Relaxed structures: Pm-3m TmIn3(111) on P63/mmc Hf(0001)

1 cell of TmIn3(111) on 4 of Hf(0001), with [01-1] along [11-20]; the film is strained by −1.2% and −1.2% in the plane and +0.9% along its normal. The learned potential PET-MAD placed the film on the substrate, for up to three pairs of terminations. DFT then relaxed up to 6 Å on each side of the interface, with the rest of the substrate held and the rest of the film rigid, and the same atoms of each slab alone.

The interface (20 Hf, 15 In and 5 Tm atoms), relaxed in r2SCAN+rVV10:
40
Lattice="6.3655 0 0 -3.1827 5.5126 0 0 0 38.4" pbc="T T F"
Hf 1.588 0.919 7.463
Hf 4.771 0.919 7.463
Hf -0.003 3.675 7.463
Hf 3.179 3.675 7.463
Hf -0.001 1.836 9.884
Hf 3.182 1.836 9.884
Hf -1.592 4.593 9.884
Hf 1.591 4.593 9.884
Hf 1.591 0.919 12.446
Hf 4.774 0.919 12.446
Hf 0 3.675 12.446
Hf 3.183 3.675 12.446
Hf 0.018 1.827 14.982
Hf 3.165 1.83 14.978
Hf -1.594 4.613 14.978
Hf 1.59 4.594 14.982
Hf 4.776 0.952 17.405
Hf -0.028 3.656 17.405
Hf 3.216 3.655 17.408
Hf 1.598 0.914 17.508
In 1.583 2.802 19.98
In 0.034 5.492 19.974
In 3.139 5.495 19.979
Tm 4.764 2.761 20.228
In 0.014 1.828 22.73
In 3.155 1.832 22.723
In -1.601 4.62 22.723
Tm 1.582 4.598 22.687
Tm 1.586 0.921 25.365
In 4.767 0.92 25.367
In -0.004 3.677 25.364
In 3.176 3.679 25.366
Tm 4.771 2.759 27.976
In 0.012 0.011 28.068
In 3.154 0.013 28.072
In 1.585 2.733 28.069
Tm 1.584 4.595 30.63
In 0.012 1.832 30.853
In 3.168 1.834 30.853
In -1.599 4.606 30.855

The strained slab of Pm-3m TmIn3(111) alone (15 In and 5 Tm atoms), relaxed in r2SCAN+rVV10:
20
Lattice="6.3655 0 0 -3.1827 5.5126 0 0 0 24" pbc="T T F"
In 0.013 0.025 6.517
In 3.179 -0.001 6.529
In 1.575 2.729 6.518
Tm 4.765 2.759 6.852
In 0.015 1.827 9.333
In 3.137 1.833 9.314
In -1.612 4.633 9.314
Tm 1.576 4.601 9.404
Tm 1.587 0.919 11.999
In 4.768 0.918 12.001
In -0.002 3.675 11.998
In 3.177 3.676 12.001
Tm 4.772 2.757 14.611
In 0.013 0.009 14.703
In 3.155 0.01 14.707
In 1.586 2.731 14.704
Tm 1.585 4.593 17.264
In 0.013 1.83 17.488
In 3.169 1.832 17.488
In -1.598 4.604 17.49
